Relaxed structures: Cmcm ScSi(010) on P42/mbc PdSe(100)

6 cells of ScSi(010) on 1 of PdSe(100), with [001] along [001]; the film is strained by −2.6% and −4.1% in the plane and +1.1% along its normal. The learned potential PET-MAD placed the film on the substrate, for up to three pairs of terminations. DFT then relaxed up to 6 Å on each side of the interface, with the rest of the substrate held and the rest of the film rigid, and the same atoms of each slab alone.

The interface (48 Pd, 36 Sc, 48 Se and 36 Si atoms), relaxed in r2SCAN+rVV10:
168
Lattice="7.0256 0 0 0 11.6486 0 0 0 50.4" pbc="T T F"
Se 1.78 7.218 7.177
Se 5.25 7.223 7.174
Pd 0.002 9.276 7.423
Pd 3.514 8.939 7.712
Se 1.684 3.9 7.971
Se 5.345 3.899 7.97
Pd 3.518 5.539 8.03
Pd 2.09 1.53 8.115
Pd 4.935 1.529 8.116
Se 1.841 10.659 8.111
Se 5.189 10.658 8.11
Pd 0.001 7.146 8.942
Pd 0 4.352 9.731
Se 1.779 1.137 10.476
Se 5.246 1.135 10.478
Se 1.63 7.893 10.62
Se 5.395 7.891 10.62
Pd 1.884 10.357 10.577
Pd 5.144 10.355 10.577
Pd 3.512 6.336 10.842
Pd 3.512 2.723 10.953
Se 1.898 4.541 11.343
Se 5.126 4.541 11.345
Pd 0 1.66 11.986
Pd 0 7.484 12.415
Se 1.932 10.368 13.05
Se 5.094 10.368 13.05
Pd 3.513 8.522 13.453
Pd 3.513 0.525 13.6
Se 1.581 2.063 13.832
Se 5.444 2.063 13.832
Pd 1.756 4.51 13.799
Pd 5.269 4.51 13.799
Se 1.756 6.948 13.989
Se 5.269 6.948 13.989
Pd 0 10.135 14.588
Pd 0 1.513 15.638
Se 1.756 4.7 16.237
Se 5.269 4.7 16.237
Pd 1.756 7.138 16.427
Pd 5.269 7.138 16.427
Se 1.581 9.585 16.393
Se 5.444 9.585 16.393
Pd 3.513 11.123 16.626
Pd 3.513 3.127 16.773
Se 1.932 1.281 17.176
Se 5.094 1.281 17.176
Pd 0 4.165 17.81
Pd 0 9.989 18.24
Se 1.932 7.105 18.874
Se 5.094 7.105 18.874
Pd 3.513 8.951 19.277
Pd 3.513 5.299 19.424
Pd 1.756 1.314 19.623
Pd 5.269 1.314 19.623
Se 1.581 3.761 19.656
Se 5.444 3.761 19.656
Se 1.756 10.525 19.813
Se 5.269 10.525 19.813
Pd 0 7.338 20.412
Pd 0 4.311 21.462
Se 1.756 1.124 22.061
Se 5.269 1.124 22.061
Se 1.581 7.888 22.218
Se 5.444 7.888 22.218
Pd 1.756 10.335 22.251
Pd 5.269 10.335 22.251
Pd 3.513 6.35 22.45
Pd 3.513 2.697 22.597
Se 1.932 4.544 23
Se 5.094 4.544 23
Pd 0 1.66 23.635
Pd 0 7.364 24.041
Se 1.898 10.256 24.718
Se 5.128 10.255 24.718
Pd 3.513 8.402 25.08
Pd 3.513 0.396 25.215
Se 1.7 2.064 25.363
Se 5.327 2.064 25.364
Pd 2.089 4.496 25.449
Pd 4.937 4.497 25.449
Se 1.752 6.858 25.651
Se 5.275 6.858 25.651
Pd 0.001 9.83 26.279
Pd 0.001 1.41 26.967
Se 3.515 4.593 27.695
Se 0.001 5.055 28.009
Se 1.639 9.099 28.047
Se 5.389 9.098 28.047
Pd 3.514 10.705 27.951
Se 1.777 0.701 28.46
Se 5.253 0.699 28.461
Pd 1.568 3.187 28.974
Pd 5.461 3.186 28.973
Pd 1.963 6.725 28.97
Pd 5.064 6.724 28.969
Sc 0.002 8.846 30.223
Sc 3.515 8.883 30.171
Sc 0.002 0.971 30.414
Sc 3.514 1.058 30.423
Sc 3.514 4.862 30.426
Sc 0.002 5.001 30.571
Si 1.744 2.987 31.309
Si 5.285 2.987 31.309
Si 1.792 6.918 31.278
Si 5.237 6.918 31.278
Si 1.767 10.701 31.304
Si 5.262 10.702 31.304
Si 3.515 2.992 32.839
Si 0.002 6.876 32.805
Si 0.002 10.737 32.847
Si 0.002 2.994 32.875
Si 3.514 6.866 32.853
Si 3.514 10.746 32.877
Sc 1.757 1.034 33.442
Sc 5.272 1.034 33.442
Sc 1.76 8.807 33.449
Sc 5.269 8.807 33.449
Sc 1.759 4.935 33.463
Sc 5.27 4.935 33.463
Sc 0.002 2.985 35.616
Sc 3.515 2.985 35.616
Sc 0.002 6.868 35.616
Sc 3.515 6.868 35.616
Sc 0.002 10.751 35.616
Sc 3.515 10.751 35.616
Si 1.758 1.043 36.226
Si 5.271 1.043 36.226
Si 1.758 4.926 36.226
Si 5.271 4.926 36.226
Si 1.758 8.809 36.226
Si 5.271 8.809 36.226
Si 0.002 1.043 37.832
Si 3.515 1.043 37.832
Si 0.002 4.926 37.832
Si 3.515 4.926 37.832
Si 0.002 8.809 37.832
Si 3.515 8.809 37.832
Sc 1.758 2.985 38.444
Sc 5.271 2.985 38.444
Sc 1.758 6.868 38.444
Sc 5.271 6.868 38.444
Sc 1.758 10.751 38.444
Sc 5.271 10.751 38.444
Sc 3.511 1.044 40.577
Sc 7.023 1.044 40.577
Sc 3.511 4.927 40.577
Sc 7.023 4.927 40.577
Sc 3.511 8.81 40.577
Sc 7.023 8.81 40.577
Si 1.754 2.986 41.206
Si 5.266 2.986 41.206
Si 1.754 6.869 41.206
Si 5.266 6.869 41.206
Si 1.754 10.752 41.206
Si 5.266 10.752 41.206
Si 3.512 2.989 42.807
Si 7.024 2.989 42.807
Si 3.512 6.872 42.807
Si 7.024 6.872 42.807
Si 3.512 10.754 42.807
Si 7.024 10.754 42.807
Sc 1.754 1.048 43.31
Sc 5.267 1.048 43.31
Sc 1.754 4.931 43.31
Sc 5.267 4.931 43.31
Sc 1.754 8.814 43.31
Sc 5.267 8.814 43.31

The slab of P42/mbc PdSe(100) alone (48 Pd and 48 Se atoms), relaxed in r2SCAN+rVV10:
96
Lattice="7.0256 0 0 0 11.6486 0 0 0 35.84" pbc="T T F"
Se 1.78 7.218 7.071
Se 5.25 7.223 7.069
Pd 0.002 9.276 7.317
Pd 3.514 8.939 7.606
Se 1.684 3.9 7.865
Se 5.345 3.899 7.864
Pd 3.518 5.539 7.924
Pd 2.09 1.53 8.009
Pd 4.935 1.529 8.01
Se 1.841 10.659 8.005
Se 5.189 10.658 8.004
Pd 0.001 7.146 8.836
Pd 0 4.352 9.625
Se 1.779 1.137 10.37
Se 5.246 1.135 10.372
Se 1.63 7.893 10.514
Se 5.395 7.891 10.515
Pd 1.884 10.357 10.472
Pd 5.144 10.355 10.471
Pd 3.512 6.336 10.736
Pd 3.512 2.723 10.847
Se 1.898 4.541 11.238
Se 5.126 4.541 11.239
Pd 0 1.66 11.88
Pd 0 7.484 12.31
Se 1.932 10.368 12.944
Se 5.094 10.368 12.944
Pd 3.513 8.522 13.347
Pd 3.513 0.525 13.494
Se 1.581 2.063 13.726
Se 5.444 2.063 13.726
Pd 1.756 4.51 13.693
Pd 5.269 4.51 13.693
Se 1.756 6.948 13.883
Se 5.269 6.948 13.883
Pd 0 10.135 14.482
Pd 0 1.513 15.532
Se 1.756 4.7 16.131
Se 5.269 4.7 16.131
Pd 1.756 7.138 16.321
Pd 5.269 7.138 16.321
Se 1.581 9.585 16.288
Se 5.444 9.585 16.288
Pd 3.513 11.123 16.52
Pd 3.513 3.127 16.667
Se 1.932 1.281 17.07
Se 5.094 1.281 17.07
Pd 0 4.165 17.705
Pd 0 9.989 18.134
Se 1.932 7.105 18.768
Se 5.094 7.105 18.768
Pd 3.513 8.951 19.172
Pd 3.513 5.299 19.318
Pd 1.756 1.314 19.517
Pd 5.269 1.314 19.517
Se 1.581 3.761 19.551
Se 5.444 3.761 19.551
Se 1.756 10.525 19.707
Se 5.269 10.525 19.707
Pd 0 7.338 20.306
Pd 0 4.311 21.357
Se 1.756 1.124 21.956
Se 5.269 1.124 21.956
Se 1.581 7.888 22.112
Se 5.444 7.888 22.112
Pd 1.756 10.335 22.146
Pd 5.269 10.335 22.146
Pd 3.513 6.35 22.345
Pd 3.513 2.697 22.491
Se 1.932 4.544 22.895
Se 5.094 4.544 22.895
Pd 0 1.66 23.529
Pd 0 7.498 23.965
Se 1.914 10.387 24.598
Se 5.111 10.388 24.599
Pd 3.513 8.573 25.034
Pd 3.513 0.547 25.075
Se 1.612 2.071 25.336
Se 5.414 2.071 25.336
Pd 1.811 4.522 25.368
Pd 5.216 4.522 25.368
Se 5.234 6.95 25.46
Se 1.791 6.95 25.46
Pd 0 10.184 26.197
Pd 0 1.356 27.029
Se 1.756 4.767 27.842
Se 5.273 4.766 27.843
Pd 1.597 7.265 27.812
Pd 5.43 7.265 27.811
Se 1.612 9.661 27.968
Se 5.414 9.661 27.968
Pd 3.513 11.237 27.971
Pd 3.514 3.096 28.302
Pd 0.003 3.394 28.685
Se 1.822 1.316 28.772
Se 5.203 1.315 28.772

The strained slab of Cmcm ScSi(010) alone (36 Sc and 36 Si atoms), relaxed in r2SCAN+rVV10:
72
Lattice="7.0256 0 0 0 11.6486 0 0 0 25.6" pbc="T T F"
Sc 0.005 1.031 6.515
Sc 3.518 1.031 6.515
Sc 0.005 4.914 6.515
Sc 3.518 4.914 6.515
Sc 0.005 8.797 6.515
Sc 3.518 8.797 6.515
Si 1.762 2.972 6.966
Si 5.275 2.972 6.966
Si 1.762 6.855 6.966
Si 5.275 6.855 6.966
Si 1.762 10.738 6.966
Si 5.275 10.738 6.966
Si 0.006 2.972 8.621
Si 3.518 2.972 8.621
Si 0.006 6.855 8.621
Si 3.518 6.855 8.621
Si 0.006 10.738 8.621
Si 3.518 10.738 8.621
Sc 1.762 1.031 9.211
Sc 5.275 1.031 9.211
Sc 1.762 4.914 9.211
Sc 5.275 4.914 9.211
Sc 1.762 8.797 9.211
Sc 5.275 8.797 9.211
Sc 0.006 2.972 11.388
Sc 3.519 2.972 11.388
Sc 0.006 6.855 11.388
Sc 3.519 6.855 11.388
Sc 0.006 10.738 11.388
Sc 3.519 10.738 11.388
Si 1.763 1.03 11.998
Si 5.275 1.03 11.998
Si 1.763 4.913 11.998
Si 5.275 4.913 11.998
Si 1.763 8.796 11.998
Si 5.275 8.796 11.998
Si 0.006 1.03 13.604
Si 3.519 1.03 13.604
Si 0.006 4.913 13.604
Si 3.519 4.913 13.604
Si 0.006 8.796 13.604
Si 3.519 8.796 13.604
Sc 1.763 2.972 14.215
Sc 5.276 2.972 14.215
Sc 1.763 6.855 14.215
Sc 5.276 6.855 14.215
Sc 1.763 10.738 14.215
Sc 5.276 10.738 14.215
Sc 0.002 1.031 16.348
Sc 3.515 1.031 16.348
Sc 0.002 4.914 16.348
Sc 3.515 4.914 16.348
Sc 0.002 8.797 16.348
Sc 3.515 8.797 16.348
Si 1.758 2.973 16.977
Si 5.271 2.973 16.977
Si 1.758 6.856 16.977
Si 5.271 6.856 16.977
Si 1.758 10.738 16.977
Si 5.271 10.738 16.977
Si 0.003 2.975 18.578
Si 3.516 2.975 18.578
Si 0.003 6.858 18.578
Si 3.516 6.858 18.578
Si 0.003 10.741 18.578
Si 3.516 10.741 18.578
Sc 1.758 1.035 19.081
Sc 5.271 1.035 19.081
Sc 1.758 4.918 19.081
Sc 5.271 4.918 19.081
Sc 1.758 8.801 19.081
Sc 5.271 8.801 19.081

The interface (48 Pd, 36 Sc, 48 Se and 36 Si atoms), relaxed in r2SCAN+rVV10:
168
Lattice="7.0256 0 0 0 11.6486 0 0 0 50.4" pbc="T T F"
Se 1.671 4.368 7.248
Se 5.366 4.371 7.249
Pd 0.004 2.457 7.429
Se 1.613 9.214 7.512
Se 5.416 9.216 7.512
Pd 1.483 6.805 7.844
Pd 5.555 6.807 7.845
Pd 3.52 2.9 7.944
Pd 3.514 10.689 7.977
Se 1.907 1.091 8.298
Se 5.128 1.085 8.296
Pd 0.005 4.519 9.146
Pd 0.001 9.864 9.28
Se 1.946 7.097 10.163
Se 5.078 7.098 10.163
Pd 3.512 9.012 10.409
Pd 1.729 1.302 10.741
Pd 5.3 1.301 10.74
Pd 3.514 5.29 10.687
Se 1.612 3.756 10.844
Se 5.418 3.758 10.841
Se 1.7 10.524 10.931
Se 5.325 10.523 10.931
Pd -0.001 7.308 11.609
Pd 0 4.311 12.602
Se 1.756 1.124 13.201
Se 5.269 1.124 13.201
Se 1.581 7.888 13.357
Se 5.444 7.888 13.357
Pd 1.756 10.335 13.391
Pd 5.269 10.335 13.391
Pd 3.513 6.35 13.59
Pd 3.513 2.697 13.736
Se 1.932 4.544 14.14
Se 5.094 4.544 14.14
Pd 0 1.66 14.774
Pd 0 7.484 15.204
Se 1.932 10.368 15.838
Se 5.094 10.368 15.838
Pd 3.513 8.522 16.241
Pd 3.513 0.525 16.388
Se 1.581 2.063 16.62
Se 5.444 2.063 16.62
Pd 1.756 4.51 16.587
Pd 5.269 4.51 16.587
Se 1.756 6.948 16.777
Se 5.269 6.948 16.777
Pd 0 10.135 17.376
Pd 0 1.513 18.426
Se 1.756 4.7 19.025
Se 5.269 4.7 19.025
Pd 1.756 7.138 19.215
Pd 5.269 7.138 19.215
Se 1.581 9.585 19.182
Se 5.444 9.585 19.182
Pd 3.513 11.123 19.414
Pd 3.513 3.127 19.561
Se 1.932 1.281 19.964
Se 5.094 1.281 19.964
Pd 0 4.165 20.598
Pd 0 9.989 21.028
Se 1.932 7.105 21.662
Se 5.094 7.105 21.662
Pd 3.513 8.951 22.065
Pd 3.513 5.299 22.212
Pd 1.756 1.314 22.411
Pd 5.269 1.314 22.411
Se 1.581 3.761 22.445
Se 5.444 3.761 22.445
Se 1.756 10.525 22.601
Se 5.269 10.525 22.601
Pd 0 7.338 23.2
Pd 0.018 4.298 24.244
Se 1.789 1.134 24.849
Se 5.319 1.131 24.846
Se 1.772 7.886 24.786
Se 5.532 7.882 25.039
Pd 1.879 10.324 25.016
Pd 3.626 6.262 25.091
Pd 5.358 10.346 25.106
Pd 3.555 2.706 25.399
Se 1.943 4.523 25.706
Se 5.175 4.545 25.881
Pd 0.036 1.833 26.36
Pd 0.317 7.304 26.609
Se 2.063 10.393 27.478
Se 2.47 6.668 27.824
Se 5.48 10.649 27.795
Pd 3.593 0.615 27.948
Pd 3.924 8.731 27.879
Se 1.621 2.097 28.265
Se 5.383 2.277 28.258
Se 5.739 7.151 28.391
Pd 5.333 4.71 28.713
Pd 1.658 4.541 28.899
Pd 1.38 8.57 29.084
Sc 3.475 10.415 30.187
Sc 3.479 2.618 30.277
Sc 3.447 6.621 30.343
Sc 6.903 10.487 30.265
Sc 6.999 2.566 30.392
Sc 6.986 6.57 30.55
Si 1.727 0.645 31.212
Si 5.184 0.675 31.233
Si 1.726 4.598 31.219
Si 5.201 4.586 31.165
Si 1.677 8.559 31.343
Si 5.192 8.553 31.255
Si 3.452 0.697 32.809
Si 6.972 0.702 32.765
Si 3.467 4.592 32.762
Si 6.964 4.592 32.753
Si 3.467 8.502 32.818
Si 6.94 8.495 32.843
Sc 1.705 2.643 33.347
Sc 5.212 2.641 33.357
Sc 1.702 6.537 33.379
Sc 5.199 6.532 33.382
Sc 1.692 10.434 33.419
Sc 5.205 10.444 33.431
Sc 3.448 0.714 35.558
Sc 6.961 0.714 35.558
Sc 3.448 4.597 35.558
Sc 6.961 4.597 35.558
Sc 3.448 8.48 35.558
Sc 6.961 8.48 35.558
Si 1.692 2.655 36.168
Si 5.205 2.655 36.168
Si 1.692 6.538 36.168
Si 5.205 6.538 36.168
Si 1.692 10.421 36.168
Si 5.205 10.421 36.168
Si 3.448 2.655 37.774
Si 6.961 2.655 37.774
Si 3.448 6.538 37.774
Si 6.961 6.538 37.774
Si 3.448 10.421 37.774
Si 6.961 10.421 37.774
Sc 1.692 0.714 38.385
Sc 5.205 0.714 38.385
Sc 1.692 4.597 38.385
Sc 5.205 4.597 38.385
Sc 1.692 8.48 38.385
Sc 5.205 8.48 38.385
Sc 3.444 2.656 40.518
Sc 6.957 2.656 40.518
Sc 3.444 6.539 40.518
Sc 6.957 6.539 40.518
Sc 3.444 10.422 40.518
Sc 6.957 10.422 40.518
Si 1.687 0.715 41.147
Si 5.2 0.715 41.147
Si 1.687 4.598 41.147
Si 5.2 4.598 41.147
Si 1.687 8.48 41.147
Si 5.2 8.48 41.147
Si 3.445 0.718 42.749
Si 6.958 0.718 42.749
Si 3.445 4.6 42.749
Si 6.958 4.6 42.749
Si 3.445 8.483 42.749
Si 6.958 8.483 42.749
Sc 1.687 2.66 43.251
Sc 5.2 2.66 43.251
Sc 1.687 6.543 43.251
Sc 5.2 6.543 43.251
Sc 1.687 10.426 43.251
Sc 5.2 10.426 43.251

The slab of P42/mbc PdSe(100) alone (48 Pd and 48 Se atoms), relaxed in r2SCAN+rVV10:
96
Lattice="7.0256 0 0 0 11.6486 0 0 0 34.56" pbc="T T F"
Se 1.671 4.368 6.623
Se 5.366 4.371 6.624
Pd 0.004 2.457 6.804
Se 1.613 9.214 6.888
Se 5.416 9.216 6.887
Pd 1.483 6.805 7.22
Pd 5.555 6.807 7.22
Pd 3.52 2.9 7.319
Pd 3.514 10.689 7.352
Se 1.907 1.091 7.673
Se 5.128 1.085 7.672
Pd 0.005 4.519 8.522
Pd 0.001 9.864 8.656
Se 1.946 7.097 9.539
Se 5.078 7.098 9.538
Pd 3.512 9.012 9.784
Pd 1.729 1.302 10.117
Pd 5.3 1.301 10.116
Pd 3.514 5.29 10.062
Se 1.612 3.756 10.219
Se 5.418 3.758 10.217
Se 1.7 10.524 10.306
Se 5.325 10.523 10.307
Pd -0.001 7.308 10.985
Pd 0 4.311 11.977
Se 1.756 1.124 12.576
Se 5.269 1.124 12.576
Se 1.581 7.888 12.733
Se 5.444 7.888 12.733
Pd 1.756 10.335 12.766
Pd 5.269 10.335 12.766
Pd 3.513 6.35 12.965
Pd 3.513 2.697 13.112
Se 1.932 4.544 13.515
Se 5.094 4.544 13.515
Pd 0 1.66 14.149
Pd 0 7.484 14.579
Se 1.932 10.368 15.213
Se 5.094 10.368 15.213
Pd 3.513 8.522 15.616
Pd 3.513 0.525 15.763
Se 1.581 2.063 15.996
Se 5.444 2.063 15.996
Pd 1.756 4.51 15.962
Pd 5.269 4.51 15.962
Se 1.756 6.948 16.152
Se 5.269 6.948 16.152
Pd 0 10.135 16.751
Pd 0 1.513 17.802
Se 1.756 4.7 18.4
Se 5.269 4.7 18.4
Pd 1.756 7.138 18.59
Pd 5.269 7.138 18.59
Se 1.581 9.585 18.557
Se 5.444 9.585 18.557
Pd 3.513 11.123 18.79
Pd 3.513 3.127 18.936
Se 1.932 1.281 19.34
Se 5.094 1.281 19.34
Pd 0 4.165 19.974
Pd 0 9.989 20.403
Se 1.932 7.105 21.037
Se 5.094 7.105 21.037
Pd 3.513 8.951 21.441
Pd 3.513 5.299 21.587
Pd 1.756 1.314 21.786
Pd 5.269 1.314 21.786
Se 1.581 3.761 21.82
Se 5.444 3.761 21.82
Se 1.756 10.525 21.977
Se 5.269 10.525 21.977
Pd 0 7.338 22.575
Pd 0 4.371 23.571
Se 1.696 1.129 24.251
Se 5.332 1.129 24.251
Se 1.588 7.889 24.367
Se 5.439 7.889 24.369
Pd 1.702 10.355 24.444
Pd 5.326 10.355 24.444
Pd 3.514 6.369 24.594
Pd 3.514 2.633 24.778
Se 1.96 4.55 24.997
Se 5.066 4.55 24.998
Pd 0.002 1.88 25.903
Pd 0.002 7.1 26.081
Se 1.894 10.573 26.895
Se 5.139 10.573 26.896
Pd 3.516 0.987 27.17
Pd 1.454 4.883 27.276
Pd 5.578 4.884 27.276
Pd 3.517 8.787 27.28
Se 1.625 2.489 27.664
Se 5.406 2.49 27.665
Pd 0.004 9.183 27.822
Se 1.67 7.307 27.98
Se 5.362 7.307 27.982
